Relaxed crystal structures

SrLaAl (P63/mmc), relaxed in r2SCAN:
{"group": "P6_3/mmc", "cell": {"a": 5.557, "c": 7.524}, "sites": [["Sr", "2c", "1/3", "2/3", 0.25], ["La", "2a", 0, 0, 0], ["Al", "2d", "1/3", "2/3", 0.75]]}

SrLaAl (Cmcm), relaxed in r2SCAN:
{"group": "Cmcm", "cell": {"a": 4.659, "b": 22.763, "c": 4.397}, "sites": [["Sr", "4c", 0, 0.8133, 0.25], ["La", "4c", 0, 0.5701, 0.25], ["Al", "4c", 0, 0.9662, 0.25]]}

SrLaAl (Pnma), relaxed in r2SCAN:
{"group": "Pnma", "cell": {"a": 7.367, "b": 5.563, "c": 9.674}, "sites": [["Sr", "4c", 0.0049, 0.25, 0.7264], ["La", "4c", 0.2204, 0.25, 0.083], ["Al", "4c", 0.7574, 0.25, 0.0856]]}

SrLaAl (I4/mmm), relaxed in r2SCAN:
{"group": "I4/mmm", "cell": {"a": 4.968, "c": 17.623}, "sites": [["Sr", "4e", 0, 0, 0.3188], ["La", "4c", 0, 0.5, 0], ["Al", "4e", 0, 0, 0.1215]]}

SrLaAl (P2/m), relaxed in r2SCAN:
{"group": "P2/m", "cell": {"a": 6.087, "b": 5.761, "c": 75.257, "beta": 87.75}, "sites": [["Al", "1a", 0, 0, 0], ["Al", "1d", 0.5, 0, 0], ["Al", "4o", 0.2302, 0.2521, 0.0271], ["Al", "2n", 0.969, 0.5, 0.0509], ["Al", "2m", 0.6328, 0, 0.083], ["Al", "4o", 0.3794, 0.2504, 0.1073], ["Al", "2n", 0.1239, 0.5, 0.1314], ["Al", "2m", 0.786, 0, 0.1631], ["Al", "4o", 0.5329, 0.2507, 0.1876], ["Al", "2n", 0.2763, 0.5, 0.2125], ["La", "2n", 0.7322, 0.5, 0.013], ["La", "2m", 0.7275, 0, 0.0393], ["La", "2n", 0.4586, 0.5, 0.0662], ["La", "2m", 0.1437, 0, 0.0679], ["La", "2n", 0.8683, 0.5, 0.0944], ["La", "2m", 0.8888, 0, 0.12], ["La", "2n", 0.6155, 0.5, 0.1464], ["La", "2m", 0.2964, 0, 0.1484], ["La", "2n", 0.0229, 0.5, 0.1746], ["La", "2m", 0.0369, 0, 0.1997], ["La", "2n", 0.7849, 0.5, 0.225], ["La", "2m", 0.4155, 0, 0.2266], ["Sr", "2n", 0.3278, 0.5, 0.2619], ["Sr", "2m", 0.8462, 0, 0.263], ["Sr", "2m", 0.3178, 0, 0.3061], ["Sr", "2n", 0.817, 0.5, 0.3063], ["Sr", "2n", 0.2995, 0.5, 0.3494], ["Sr", "2m", 0.7995, 0, 0.3493], ["Sr", "2m", 0.2823, 0, 0.3926], ["Sr", "2n", 0.7824, 0.5, 0.3926], ["Sr", "2n", 0.2668, 0.5, 0.4357], ["Sr", "2m", 0.7668, 0, 0.4357], ["Sr", "2m", 0.2548, 0, 0.4786], ["Sr", "2n", 0.7548, 0.5, 0.4786]]}

SrLaAl (P21/m), relaxed in r2SCAN:
{"group": "P2_1/m", "cell": {"a": 6.155, "b": 5.809, "c": 73.158, "beta": 89.24}, "sites": [["Al", "4f", 0.0893, 0.0001, 0.041], ["Al", "2e", 0.8432, 0.25, 0.0657], ["Al", "2e", 0.3353, 0.75, 0.0163], ["Al", "4f", 0.2687, 0.0003, 0.1229], ["Al", "2e", 0.0228, 0.25, 0.1477], ["Al", "2e", 0.5138, 0.75, 0.0982], ["Al", "4f", 0.4446, 0.0021, 0.2047], ["Al", "2e", 0.202, 0.25, 0.2302], ["Al", "2e", 0.6884, 0.75, 0.1798], ["La", "2e", 0.3377, 0.25, 0.0807], ["La", "2e", 0.5741, 0.25, 0.0279], ["La", "2e", 0.8414, 0.75, 0.0012], ["La", "2e", 0.6045, 0.75, 0.0541], ["La", "2e", 0.5211, 0.25, 0.1624], ["La", "2e", 0.7532, 0.25, 0.1099], ["La", "2e", 0.0196, 0.75, 0.0832], ["La", "2e", 0.7849, 0.75, 0.1357], ["La", "2e", 0.7188, 0.25, 0.243], ["La", "2e", 0.9292, 0.25, 0.1925], ["La", "2e", 0.1932, 0.75, 0.1654], ["La", "2e", 0.9559, 0.75, 0.2166], ["Sr", "2e", 0.3464, 0.75, 0.2476], ["Sr", "2e", 0.2781, 0.25, 0.2838], ["Sr", "2e", 0.7963, 0.75, 0.2848], ["Sr", "2e", 0.7781, 0.25, 0.3276], ["Sr", "2e", 0.2793, 0.75, 0.3274], ["Sr", "2e", 0.2709, 0.25, 0.3705], ["Sr", "2e", 0.7709, 0.75, 0.3704], ["Sr", "2e", 0.7637, 0.25, 0.4135], ["Sr", "2e", 0.2637, 0.75, 0.4136], ["Sr", "2e", 0.2568, 0.25, 0.4566], ["Sr", "2e", 0.7568, 0.75, 0.4566], ["Sr", "2e", 0.75, 0.25, 0.5]]}

SrLaAl (P-4m2), relaxed in r2SCAN:
{"group": "P-4m2", "cell": {"a": 4.477, "c": 93.368}, "sites": [["Sr", "2g", 0, 0.5, 0.0155], ["Sr", "2g", 0, 0.5, 0.0774], ["Sr", "2g", 0, 0.5, 0.1394], ["Sr", "2g", 0, 0.5, 0.2017], ["Sr", "2g", 0, 0.5, 0.7672], ["Sr", "2g", 0, 0.5, 0.8295], ["Sr", "2g", 0, 0.5, 0.8916], ["Sr", "2g", 0, 0.5, 0.9536], ["La", "2e", 0, 0, 0.2969], ["La", "2e", 0, 0, 0.4505], ["La", "2f", 0.5, 0.5, 0.324], ["La", "2f", 0.5, 0.5, 0.423], ["La", "2g", 0, 0.5, 0.2611], ["La", "2g", 0, 0.5, 0.3865], ["La", "2g", 0, 0.5, 0.513], ["La", "2g", 0, 0.5, 0.6394], ["Al", "2e", 0, 0, 0.334], ["Al", "2e", 0, 0, 0.4132], ["Al", "2f", 0.5, 0.5, 0.2868], ["Al", "2f", 0.5, 0.5, 0.4603], ["Al", "2g", 0, 0.5, 0.3499], ["Al", "2g", 0, 0.5, 0.4764], ["Al", "2g", 0, 0.5, 0.6028], ["Al", "2g", 0, 0.5, 0.7294]]}
